Relaxed structures from a DFT study of the aqueous equilibrium [NiF2(H2O)4] ⇌ [NiF2(OH)(H2O)3]⁻ + H⁺

They can include metastable forms and fragments. Learned potentials proposed many of the starting structures.

A dissolved species (2 F, 8 H, 1 Ni and 4 O atoms, triplet), relaxed in B3LYP-D4 in a continuum of water:
15
pbc="F F F"
Ni -0.103 0.046 -0.067
F -1.014 1.701 0.463
F 0.813 -1.613 -0.594
O 1.28 0.273 1.547
O -1.451 -0.221 -1.704
O -1.443 -1.079 1.156
O 1.216 1.136 -1.349
H 1.604 1.916 -0.919
H -1.78 -0.546 1.894
H 0.856 0.558 2.372
H -1.091 -0.896 -2.302
H -1.01 -1.843 1.57
H 1.973 0.572 -1.576
H -1.545 0.575 -2.25
H 1.697 -0.578 1.758

A dissolved species (2 F, 6 H, 1 Ni and 3 O atoms, triplet), relaxed in B3LYP-D4 in a continuum of water:
12
pbc="F F F"
Ni -0.48 0.234 -0.075
F 0.168 2.052 -0.131
F -1.55 -1.371 -0.15
O -0.228 0.124 -2.149
O 1.305 -0.658 0.491
O -1.191 0.575 1.863
H -1.294 -0.229 2.398
H 2.089 -0.173 0.185
H 0.542 0.614 -2.482
H 1.415 -1.562 0.151
H -0.136 -0.779 -2.496
H -0.64 1.174 2.393

A dissolved species (2 F, 8 H, 1 Ni and 4 O atoms, triplet), relaxed in B3LYP-D4 in a continuum of water:
15
pbc="F F F"
Ni 0.139 -0.489 0.024
F 1.73 -1.443 -0.638
F -0.789 -2.022 0.847
O 0.903 1.259 -0.933
O -1.439 0.719 0.803
O -0.963 -0.897 -1.758
O 1.234 -0.07 1.808
H 1.778 1.012 -1.274
H 1.068 2.002 -0.33
H -1.982 1.155 0.125
H -2.036 0.083 1.231
H -1.558 -1.628 -1.521
H -1.551 -0.176 -2.035
H 2.14 -0.38 1.643
H 1.325 0.876 2.009

A dissolved species with 12 outer waters (2 F, 32 H, 1 Ni and 16 O atoms, triplet), relaxed in B3LYP-D4 in a continuum of water:
51
pbc="F F F"
Ni -0.056 0.351 -0.653
F 1.698 -0.146 -1.545
F -0.369 -1.579 -0.046
O 0.159 2.385 -1.275
O -1.881 0.826 0.227
O -1.01 -0.047 -2.489
O 0.971 0.741 1.143
H 0.966 2.44 -1.849
H 0.352 2.934 -0.479
H -2.546 1.143 -0.422
H -1.869 1.439 1.003
H -1.017 -1.008 -2.662
H -1.947 0.255 -2.47
H 1.84 0.268 1.092
H 0.491 0.364 1.932
O 1.671 -4.529 -1.229
H 0.925 -4.057 -1.665
H 1.379 -5.451 -1.164
O 3.207 -0.708 0.526
H 2.788 -0.533 -0.354
H 2.807 -1.569 0.786
O 1.592 -2.193 3.749
H 1.665 -2.543 2.83
H 2.473 -1.846 3.954
O -2.078 -1.92 1.933
H -2.901 -1.452 1.727
H -1.512 -1.801 1.129
O -3.34 1.34 -2.036
H -2.993 2.217 -2.343
H -4.274 1.3 -2.289
O 1.604 -2.922 1.077
H 0.852 -2.396 0.707
H 1.74 -3.621 0.399
O -1.917 3.54 -2.694
H -1.151 3.192 -2.177
H -2.16 4.371 -2.258
O -0.335 -0.248 3.276
H -1.031 -0.825 2.877
H 0.36 -0.884 3.571
O 0.64 3.41 1.231
H 0.985 2.49 1.335
H 1.355 4.005 1.503
O -0.461 -2.938 -2.254
H -1.261 -3.483 -2.295
H -0.491 -2.493 -1.366
O -1.612 2.293 2.527
H -0.873 2.862 2.225
H -1.172 1.555 2.99
O 2.336 1.998 -2.836
H 3.17 2.361 -2.502
H 2.235 1.111 -2.394

A dissolved species (2 F, 7 H, 1 Ni and 4 O atoms, charge -1, triplet), relaxed in B3LYP-D4 in a continuum of water:
14
pbc="F F F"
Ni -0.064 0.053 -0.012
F 1.716 0.456 -0.775
F -1.693 -0.282 1.14
O -0.313 2.169 0.157
O -1.021 -0.261 -1.767
O 0.676 0.015 2.074
O 0.156 -2.13 -0.372
H -1.087 2.492 -0.332
H 0.454 2.522 -0.325
H -0.479 0.093 -2.486
H -0.266 -0.202 2.262
H 1.174 -0.792 2.28
H 1.059 -2.335 -0.658
H -0.31 -1.797 -1.187

A dissolved species (2 F, 5 H, 1 Ni and 3 O atoms, charge -1, triplet), relaxed in B3LYP-D4 in a continuum of water:
11
pbc="F F F"
Ni -0.041 0.128 -0.018
F 1.789 -0.468 -0.397
F -0.228 1.51 -1.413
O 0.518 1.673 1.36
O -0.964 -1.16 -1.476
O -0.73 -0.886 1.503
H 0.94 1.325 2.162
H -1.108 -1.727 1.211
H -0.506 -2.007 -1.601
H 1.166 2.287 0.979
H -0.836 -0.675 -2.309

A dissolved species (2 F, 3 H, 1 Ni and 2 O atoms, charge -1, triplet), relaxed in B3LYP-D4 in a continuum of water:
8
pbc="F F F"
Ni 0.223 -0.069 0.389
F 1.451 1.392 0.17
F -1.524 0.629 0.825
O 0.599 -1.263 1.817
O -0.057 -0.102 -1.696
H 0.004 -1.141 2.571
H -0.985 -0.156 -1.978
H 0.289 0.712 -2.099

A dissolved species (2 F, 7 H, 1 Ni and 4 O atoms, charge -1, triplet), relaxed in B3LYP-D4 in a continuum of water:
14
pbc="F F F"
Ni -0.195 0.046 0.016
F 1.787 0.258 -0.276
F -2.047 -0.112 0.689
O -0.465 2.163 0.132
O -0.699 -0.251 -1.928
O 0.664 0.079 2.046
O -0.069 -2.167 -0.29
H -1.414 2.265 0.314
H -0.327 2.597 -0.726
H 0.041 0.024 -2.487
H 0.643 -0.788 2.482
H 1.526 0.117 1.579
H 0.857 -2.447 -0.365
H -0.301 -1.785 -1.185

A dissolved species (2 F, 7 H, 1 Ni and 4 O atoms, charge -1, triplet), relaxed in B3LYP-D4 in a continuum of water:
14
pbc="F F F"
Ni -0.099 -0.302 -0.137
F 1.175 -1.808 -0.428
F -1.812 -1.325 -0.14
O 1.546 1.223 -0.146
O 0.325 -0.886 1.912
O -1.483 1.211 0.568
O -0.1 0.487 -2.002
H 1.215 1.198 -1.087
H 2.42 0.803 -0.166
H 0.876 -1.623 1.584
H -0.442 -1.311 2.33
H -2.224 0.591 0.426
H -1.615 1.918 -0.083
H 0.217 -0.176 -2.631

A dissolved species (2 F, 7 H, 1 Ni and 4 O atoms, charge -1, triplet), relaxed in B3LYP-D4 in a continuum of water:
14
pbc="F F F"
Ni -0.388 -0.093 0.056
F -2.209 0.462 -0.479
F -0.813 -2.003 0.403
O 0.065 -0.852 -1.914
O 1.884 -0.366 0.599
O 0.565 1.69 -0.185
O -0.679 0.395 2.121
H -0.257 -1.756 -1.746
H 0.605 1.928 -1.121
H 1.72 0.564 0.254
H -0.796 1.353 2.235
H -0.542 -0.49 -2.58
H 2.336 -0.833 -0.12
H -1.492 0.001 2.476

A dissolved species (2 F, 7 H, 1 Ni and 4 O atoms, charge -1, triplet), relaxed in B3LYP-D4 in a continuum of water:
14
pbc="F F F"
Ni 0.364 0.032 0.239
F 0.096 -0.368 2.206
F 2.237 0.639 0.38
O -0.438 2.119 0.313
O -1.677 -0.797 0.41
O 1.076 -1.952 -0.135
O 0.082 0.555 -1.697
H -1.38 2.146 0.54
H -0.401 1.902 -0.66
H -1.459 -0.792 1.37
H -2.366 -0.124 0.296
H 2.045 -1.879 -0.1
H 0.883 -2.212 -1.051
H 0.938 0.731 -2.112

A dissolved species (2 F, 7 H, 1 Ni and 4 O atoms, charge -1, triplet), relaxed in B3LYP-D4 in a continuum of water:
14
pbc="F F F"
Ni -0.124 0.052 -0.364
F -1.839 0.523 -1.236
F 0.61 -0.992 -1.91
O 0.501 1.997 -0.99
O 1.486 -0.094 0.873
O -0.831 -1.962 0.075
O -0.734 0.939 1.639
H -0.343 -2.236 -0.73
H -0.217 2.261 -1.59
H 1.302 1.99 -1.54
H 1.68 -1.019 1.076
H -0.347 -2.366 0.813
H -1.33 0.344 2.12
H 0.186 0.564 1.765

A dissolved species (2 F, 3 H, 1 Ni and 2 O atoms, charge -1, triplet), relaxed in B3LYP-D4 in a continuum of water:
8
pbc="F F F"
Ni -0.496 0.375 0.57
F -1.854 0.788 -0.711
F -1.275 1.087 2.181
O -0.002 -1.356 -0.519
O 1.243 1.159 0.605
H 0.951 -1.488 -0.652
H -0.386 -1.32 -1.411
H 1.819 0.756 -0.062

A dissolved species (2 F, 1 H, 1 Ni and 1 O atoms, charge -1, triplet), relaxed in B3LYP-D4 in a continuum of water:
5
pbc="F F F"
Ni -0.54 -0.096 0.107
F -1.806 1.233 -0.204
F -0.114 -0.102 1.938
O 0.79 -0.696 -1.02
H 1.669 -0.339 -0.82

A dissolved species (2 F, 1 H, 1 Ni and 1 O atoms, charge -1, triplet), relaxed in B3LYP-D4 in a continuum of water:
5
pbc="F F F"
Ni -0.245 -0.219 0.31
F 0.331 -2.014 0.4
F -0.441 0.397 2.05
O 0.411 0.511 -1.259
H -0.056 1.326 -1.501

A dissolved species (2 F, 5 H, 1 Ni and 3 O atoms, charge -1, triplet), relaxed in B3LYP-D4 in a continuum of water:
11
pbc="F F F"
Ni 0.128 -0.206 0.371
F -1.104 -0.767 1.777
F 1.902 -0.078 -0.433
O 0.424 1.73 1.348
O -0.08 -2.135 -0.486
O -1.037 0.904 -0.793
H -0.145 2.073 0.625
H 1.313 2.06 1.142
H 0.204 -2.177 -1.414
H -1.002 -2.44 -0.486
H -0.604 1.037 -1.649

A dissolved species (2 F, 7 H, 1 Ni and 4 O atoms, charge -1, triplet), relaxed in B3LYP-D4 in a continuum of water:
14
pbc="F F F"
Ni -0.166 -0.307 0.394
F -0.666 -2.222 0.653
F -1.667 0.559 1.389
O 0.084 1.789 -0.148
O -1.403 -0.668 -1.354
O 1.304 -0.255 1.781
O 1.704 -0.898 -0.693
H -2.255 -0.205 -1.306
H 1.482 0.659 2.041
H 2.007 -0.667 0.23
H -0.725 1.987 0.364
H -0.146 1.98 -1.072
H 2.03 -0.182 -1.26
H -1.583 -1.569 -1.019

A dissolved species (2 F, 7 H, 1 Ni and 4 O atoms, charge -1, triplet), relaxed in B3LYP-D4 in a continuum of water:
14
pbc="F F F"
Ni -0.187 0.451 -0.104
F -1.767 0.608 -1.336
F 1.161 1.486 -1.218
O 1.757 0.078 0.863
O -0.608 1.886 1.205
O -1.208 -1.009 1.129
O 0.07 -1.232 -1.518
H 0.789 -1 -2.127
H -0.719 -1.843 1.221
H -1.463 2.27 0.966
H 2.099 -0.814 0.694
H 2.091 0.63 0.119
H -1.274 -0.656 2.031
H -0.739 -0.854 -1.927

A dissolved species with 12 outer waters (2 F, 31 H, 1 Ni and 16 O atoms, charge -1, triplet), relaxed in B3LYP-D4 in a continuum of water:
50
pbc="F F F"
Ni 0.73 -0.101 -0.118
F 2.204 -1.292 -1.001
F -0.397 -1.782 0.207
O 1.958 1.675 -0.146
O 1.726 -0.504 1.702
O -0.715 1.098 0.855
O -0.075 0.326 -1.93
H 1.65 2.23 -0.905
H 2.875 1.382 -0.371
H 1.941 -1.456 1.769
H 1.28 -0.218 2.539
H -1.487 0.536 1.081
H -1.076 1.828 0.292
H 0.245 -0.323 -2.573
O -1.611 -2.847 -1.78
H -1.116 -2.474 -0.992
H -1.7 -3.795 -1.603
O -2.118 0.225 3.914
H -2.632 1.045 3.941
H -2.347 -0.189 3.049
O -3.841 -1.396 -0.995
H -4.691 -1.774 -1.264
H -3.149 -2.014 -1.338
O 1.481 2.879 2.332
H 2.317 3.25 2.65
H 1.697 2.473 1.46
O 0.634 0.687 3.868
H -0.347 0.597 3.861
H 0.839 1.532 3.408
O -2.637 0.859 -2.223
H -1.673 0.577 -2.129
H -3.152 0.144 -1.796
O 0.973 -2.458 -3.084
H 1.455 -2.072 -2.315
H 0.08 -2.651 -2.735
O 4.232 0.36 -0.905
H 3.564 -0.371 -0.969
H 4.815 0.11 -0.173
O 0.612 2.767 -2.212
H 0.935 3.009 -3.092
H 0.347 1.773 -2.249
O -1.775 3.039 -0.781
H -0.97 3.179 -1.325
H -2.258 2.336 -1.281
O 2.566 -3.075 0.919
H 2.497 -2.49 0.124
H 3.516 -3.21 1.051
O -2.509 -0.975 1.458
H -3.187 -1.056 0.757
H -1.702 -1.392 1.049

A dissolved species with 12 outer waters (2 F, 31 H, 1 Ni and 16 O atoms, charge -1, triplet), relaxed in B3LYP-D4 in a continuum of water:
50
pbc="F F F"
Ni 0.885 0.188 -0.038
F 2.591 -0.867 -0.628
F -0.373 -1.244 -0.864
O 2.089 1.695 0.943
O 1.026 -0.874 1.756
O -0.817 1.23 0.728
O 0.923 1.345 -1.69
H 2.204 2.43 0.319
H 2.995 1.3 1.055
H 0.953 -1.858 1.734
H 0.493 -0.564 2.534
H -1.57 0.6 0.732
H -1.054 1.914 0.057
H 0.797 0.793 -2.474
O -0.315 0.091 3.897
H -0.02 1.019 3.746
H -1.268 0.055 3.649
O -1.102 2.807 -1.461
H -0.879 3.745 -1.549
H -0.219 2.258 -1.628
O -2.952 -0.22 3.104
H -3.366 -0.957 3.577
H -2.858 -0.53 2.172
O -0.856 -0.776 -3.396
H -1.187 -1.595 -3.793
H -0.675 -0.999 -2.446
O -2.621 -0.911 0.471
H -1.824 -1.162 -0.059
H -3.29 -0.579 -0.177
O -2.705 1.268 -3.077
H -2.182 1.912 -2.54
H -2.068 0.535 -3.255
O -4.423 0.15 -1.304
H -3.83 0.56 -1.99
H -4.957 -0.5 -1.785
O 3.341 -0.486 -3.137
H 2.956 0.362 -3.405
H 3.042 -0.601 -2.201
O 4.321 0.192 1.002
H 5.083 0.538 0.514
H 3.787 -0.315 0.334
O 0.813 2.559 3.274
H 1.314 2.286 2.472
H 1.489 2.83 3.913
O 1.396 -3.208 -1.052
H 0.581 -2.656 -1.091
H 2.061 -2.493 -0.923
O 1.001 -3.629 1.615
H 1.146 -3.617 0.634
H 0.122 -4.021 1.734
